Relaxed surfaces of Mn5Ge3 (P63/mcm)

Miller indices refer to the conventional cell with roughly a = 7.2 Å, c = 5.0 Å. A slab's termination, or an adsorbate's site, needn't be the most stable one. Unless it was free, the lattice is the bulk crystal's, which may come from another functional.

A (0001) slab with H added as an adsorbate (12 Ge, 1 H and 20 Mn atoms, net moment 69.5 μB), relaxed in r2SCAN with the first 23 atoms held:
33
Lattice="7.1904 0 0 -3.5952 6.2271 0 0 0 24.284" pbc="T T F"
Mn 3.595 2.076 5.724
Ge 1.39 2.459 6.868
Ge -2.161 3.794 6.868
Ge 0.771 6.201 6.868
Mn 1.783 0.019 7.262
Mn 6.282 1.535 7.262
Mn 2.72 4.673 7.262
Mn 0 4.151 8.176
Mn 3.595 2.076 8.399
Ge 2.849 0.001 9.626
Ge -1.425 2.467 9.626
Ge 2.171 3.759 9.626
Mn 5.437 0.007 9.659
Mn 0.882 1.515 9.659
Mn 4.466 4.705 9.659
Mn 0 4.151 10.833
Mn 3.595 2.076 10.951
Mn -0.871 1.522 12.125
Mn 2.713 4.712 12.125
Mn -1.842 6.22 12.125
Ge 4.341 -0.001 12.158
Ge 1.424 2.468 12.158
Ge -2.17 3.76 12.158
Mn 0 4.151 13.371
Mn 3.595 2.076 13.608
Mn 0.826 1.467 14.521
Mn -2.738 4.778 14.521
Mn 1.912 6.209 14.521
Ge 2.884 0.018 14.865
Ge 5.733 2.488 14.865
Ge 2.169 3.72 14.865
H 0 0 15.23
Mn 0 4.151 16.043

A (0001) slab with OH added as an adsorbate (12 Ge, 1 H, 20 Mn and 1 O atoms, net moment 69.6 μB), relaxed in r2SCAN with the first 23 atoms held:
34
Lattice="7.1904 0 0 -3.5952 6.2271 0 0 0 24.284" pbc="T T F"
Mn 3.595 2.076 5.724
Ge 1.39 2.459 6.868
Ge -2.161 3.794 6.868
Ge 0.771 6.201 6.868
Mn 1.783 0.019 7.262
Mn 6.282 1.535 7.262
Mn 2.72 4.673 7.262
Mn 0 4.151 8.176
Mn 3.595 2.076 8.399
Ge 2.849 0.001 9.626
Ge -1.425 2.467 9.626
Ge 2.171 3.759 9.626
Mn 5.437 0.007 9.659
Mn 0.882 1.515 9.659
Mn 4.466 4.705 9.659
Mn 0 4.151 10.833
Mn 3.595 2.076 10.951
Mn -0.871 1.522 12.125
Mn 2.713 4.712 12.125
Mn -1.842 6.22 12.125
Ge 4.341 -0.001 12.158
Ge 1.424 2.468 12.158
Ge -2.17 3.76 12.158
Mn 0.001 4.152 13.41
Mn 3.595 2.075 13.592
Mn 0.877 1.54 14.507
Mn -2.699 4.695 14.506
Mn 1.822 6.217 14.504
Ge 5.768 2.438 14.848
Ge 2.823 0.011 14.854
Ge 2.194 3.778 14.853
Mn 0.01 4.159 16.12
O -0.048 4.07 17.926
H 0.519 4.609 18.483

A (0001) slab with OH added as an adsorbate (12 Ge, 1 H, 20 Mn and 1 O atoms, net moment 69.8 μB), relaxed in r2SCAN with the first 23 atoms held:
34
Lattice="7.1904 0 0 -3.5952 6.2271 0 0 0 24.284" pbc="T T F"
Mn 3.595 2.076 5.724
Ge 1.39 2.459 6.868
Ge -2.161 3.794 6.868
Ge 0.771 6.201 6.868
Mn 1.783 0.019 7.262
Mn 6.282 1.535 7.262
Mn 2.72 4.673 7.262
Mn 0 4.151 8.176
Mn 3.595 2.076 8.399
Ge 2.849 0.001 9.626
Ge -1.425 2.467 9.626
Ge 2.171 3.759 9.626
Mn 5.437 0.007 9.659
Mn 0.882 1.515 9.659
Mn 4.466 4.705 9.659
Mn 0 4.151 10.833
Mn 3.595 2.076 10.951
Mn -0.871 1.522 12.125
Mn 2.713 4.712 12.125
Mn -1.842 6.22 12.125
Ge 4.341 -0.001 12.158
Ge 1.424 2.468 12.158
Ge -2.17 3.76 12.158
Mn 0 4.151 13.341
Mn 3.595 2.076 13.584
Mn 0.859 1.514 14.529
Mn -2.713 4.726 14.53
Mn 1.854 6.214 14.529
Ge 2.922 0.01 14.846
Ge 5.721 2.525 14.846
Ge 2.143 3.692 14.846
O 0 0 15.675
Mn 0 4.151 16.018
H 0 0.002 16.637

A (0001) slab (12 Ge and 20 Mn atoms, net moment 70.4 μB), relaxed in r2SCAN with the first 23 atoms held:
32
Lattice="7.1904 0 0 -3.5952 6.2271 0 0 0 24.284" pbc="T T F"
Mn 3.595 2.076 5.724
Ge 1.39 2.459 6.868
Ge -2.161 3.794 6.868
Ge 0.771 6.201 6.868
Mn 1.783 0.019 7.262
Mn 6.282 1.535 7.262
Mn 2.72 4.673 7.262
Mn 0 4.151 8.176
Mn 3.595 2.076 8.399
Ge 2.849 0.001 9.626
Ge -1.425 2.467 9.626
Ge 2.171 3.759 9.626
Mn 5.437 0.007 9.659
Mn 0.882 1.515 9.659
Mn 4.466 4.705 9.659
Mn 0 4.151 10.833
Mn 3.595 2.076 10.951
Mn -0.871 1.522 12.125
Mn 2.713 4.712 12.125
Mn -1.842 6.22 12.125
Ge 4.341 -0.001 12.158
Ge 1.424 2.468 12.158
Ge -2.17 3.76 12.158
Mn 0 4.151 13.378
Mn 3.595 2.076 13.605
Mn 0.877 1.553 14.518
Mn -2.689 4.691 14.518
Mn 1.812 6.211 14.518
Ge 2.825 0.023 14.91
Ge 5.759 2.435 14.91
Ge 2.203 3.771 14.91
Mn 0.001 4.152 16.063
